Relaxed surfaces of FeCo2Ge2 (Pmma)

Miller indices refer to the conventional cell with roughly a = 5.0 Å, b = 3.8 Å, c = 6.8 Å. A slab's termination, or an adsorbate's site, needn't be the most stable one. Unless it was free, the lattice is the bulk crystal's, which may come from another functional.

A (001) slab (8 Co, 4 Fe and 8 Ge atoms, net moment 13.3 μB), relaxed in RPBE with the first 9 atoms held:
20
Lattice="3.8441 0 0 0 5.0369 0 0 0 26.5085" pbc="T T F"
Co 1.922 3.778 10.161
Fe 0 0 11.303
Fe 0 2.518 11.303
Co 1.922 1.259 12.446
Ge 1.922 3.778 12.617
Ge 0 1.259 13.892
Co 1.922 0 14.714
Co 1.922 2.518 14.714
Ge 0 3.778 15.536
Ge 0 1.259 7.314
Co 1.922 0.03 7.943
Co 1.922 2.489 7.943
Ge 0 3.778 8.623
Ge 1.922 1.259 10.006
Ge 1.922 1.259 16.814
Co 1.922 3.778 16.971
Fe 0 0.008 18.206
Fe 0 2.51 18.206
Co 1.922 1.259 19.227
Ge 1.922 3.778 19.48

A (001) slab with N added as an adsorbate (16 Co, 8 Fe, 16 Ge and 1 N atoms, net moment 21.6 μB), relaxed in RPBE with the first 28 atoms held:
41
Lattice="3.8441 5.0369 0 -3.8441 5.0369 0 0 0 26.5085" pbc="T T F"
Ge 0 1.259 6.064
Ge 0 6.296 6.064
Co -1.922 5.067 6.693
Co 1.922 5.067 6.693
Co -1.922 7.526 6.693
Co 1.922 7.526 6.693
Ge 0 3.778 7.373
Ge 0 8.815 7.373
Ge -1.922 6.296 8.756
Ge 1.922 6.296 8.756
Co -1.922 3.778 8.911
Co 1.922 3.778 8.911
Fe 0 0 10.053
Fe 0 2.518 10.053
Fe 0 5.037 10.053
Fe 0 7.555 10.053
Co -1.922 6.296 11.196
Co 1.922 6.296 11.196
Ge -1.922 3.778 11.367
Ge 1.922 3.778 11.367
Ge 0 1.259 12.642
Ge 0 6.296 12.642
Co -1.922 2.518 13.464
Co 1.922 2.518 13.464
Co -1.922 5.037 13.464
Co 1.922 5.037 13.464
Ge 0 3.778 14.286
Ge 0 8.815 14.286
Ge -1.843 6.296 15.577
Ge 1.843 6.296 15.577
Co -1.922 3.777 15.721
Co 1.922 3.777 15.721
Fe 0 2.578 16.85
Fe 0 10.013 16.85
Fe 0 5.05 17.01
Fe 0 7.54 17.01
Co -2.037 6.295 18.008
Co 2.037 6.295 18.008
N 0 1.258 18.167
Ge -1.922 3.777 18.197
Ge 1.922 3.777 18.197

A (001) slab (8 Co, 4 Fe and 8 Ge atoms, net moment 15.8 μB), relaxed in r2SCAN with the first 10 atoms held:
20
Lattice="3.7879 0 0 0 4.9743 0 0 0 26.3217" pbc="T T F"
Ge 1.894 1.244 5.804
Co 1.894 3.731 5.968
Fe 0 2.491 7.095
Fe 0 4.97 7.095
Co 1.894 1.244 8.269
Ge 1.894 3.731 8.414
Ge 0 1.244 9.707
Co 1.894 0 10.494
Co 1.894 2.487 10.494
Ge 0 3.731 11.282
Ge 1.894 1.244 12.528
Co 1.894 3.731 12.735
Fe 0 0.007 13.869
Fe 0 2.48 13.869
Co 1.894 1.244 14.967
Ge 1.894 3.731 15.145
Ge 0 1.244 16.601
Co 1.894 2.527 17.161
Co 1.894 4.935 17.161
Ge 0 3.731 17.79

A (001) slab with H2O added as an adsorbate (16 Co, 8 Fe, 16 Ge, 2 H and 1 O atoms, net moment 31.4 μB), relaxed in r2SCAN with the first 20 atoms held:
43
Lattice="3.7879 4.9743 0 -3.7879 4.9743 0 0 0 26.3217" pbc="T T F"
Ge 0 3.731 6.031
Ge 0 8.705 6.031
Co -1.894 2.526 6.66
Co 1.894 2.526 6.66
Co -1.894 4.935 6.66
Co 1.894 4.935 6.66
Ge 0 1.244 7.225
Ge 0 6.218 7.225
Ge -1.894 3.731 8.674
Ge 1.894 3.731 8.674
Co -1.894 6.218 8.855
Co 1.894 6.218 8.855
Fe 0 0 9.968
Fe 0 2.487 9.968
Fe 0 4.974 9.968
Fe 0 7.461 9.968
Co -1.894 3.731 11.077
Co 1.894 3.731 11.077
Ge -1.894 6.218 11.282
Ge 1.894 6.218 11.282
Ge 0.005 3.731 12.553
Ge -0.004 8.705 12.553
Co -1.894 2.49 13.303
Co 1.896 2.49 13.326
Co -1.894 4.972 13.303
Co 1.896 4.972 13.326
Ge -0.001 1.244 14.114
Ge -0.001 6.217 14.114
Ge -1.902 3.731 15.38
Ge 1.896 3.731 15.424
Co -1.898 6.201 15.539
Co 1.89 6.235 15.539
Fe 0.039 2.49 16.715
Fe 0.039 4.971 16.715
Fe 3.756 4.963 16.732
Fe -0.031 7.472 16.732
Co -1.881 3.731 17.771
Co 1.828 3.731 17.993
Ge -1.862 6.168 17.987
Ge 1.926 6.268 17.987
H 0.41 2.964 19.966
O 1.001 3.731 19.958
H 0.41 4.497 19.966

A (001) slab with NH3 added as an adsorbate (16 Co, 8 Fe, 16 Ge, 3 H and 1 N atoms, net moment 31.3 μB), relaxed in r2SCAN with the first 20 atoms held:
44
Lattice="3.7879 4.9743 0 -3.7879 4.9743 0 0 0 26.3217" pbc="T T F"
Ge 0 3.731 6.031
Ge 0 8.705 6.031
Co -1.894 2.526 6.66
Co 1.894 2.526 6.66
Co -1.894 4.935 6.66
Co 1.894 4.935 6.66
Ge 0 1.244 7.225
Ge 0 6.218 7.225
Ge -1.894 3.731 8.674
Ge 1.894 3.731 8.674
Co -1.894 6.218 8.855
Co 1.894 6.218 8.855
Fe 0 0 9.968
Fe 0 2.487 9.968
Fe 0 4.974 9.968
Fe 0 7.461 9.968
Co -1.894 3.731 11.077
Co 1.894 3.731 11.077
Ge -1.894 6.218 11.282
Ge 1.894 6.218 11.282
Ge 0.006 3.731 12.55
Ge -0.004 8.705 12.552
Co -1.891 2.49 13.303
Co 1.895 2.489 13.328
Co -1.891 4.971 13.303
Co 1.895 4.972 13.328
Ge 0 1.243 14.116
Ge 0 6.219 14.116
Ge -1.893 3.731 15.377
Ge 1.892 3.731 15.414
Co -1.898 6.203 15.543
Co 1.89 6.233 15.543
Fe 0.043 2.498 16.725
Fe 0.043 4.963 16.725
Fe 3.757 4.971 16.726
Fe -0.031 7.465 16.726
Co -1.884 3.731 17.756
Co 1.81 3.731 17.982
Ge -1.853 6.16 17.985
Ge 1.935 6.276 17.985
N 1.112 3.731 19.936
H 0.533 2.91 20.085
H 0.533 4.552 20.085
H 1.857 3.731 20.624
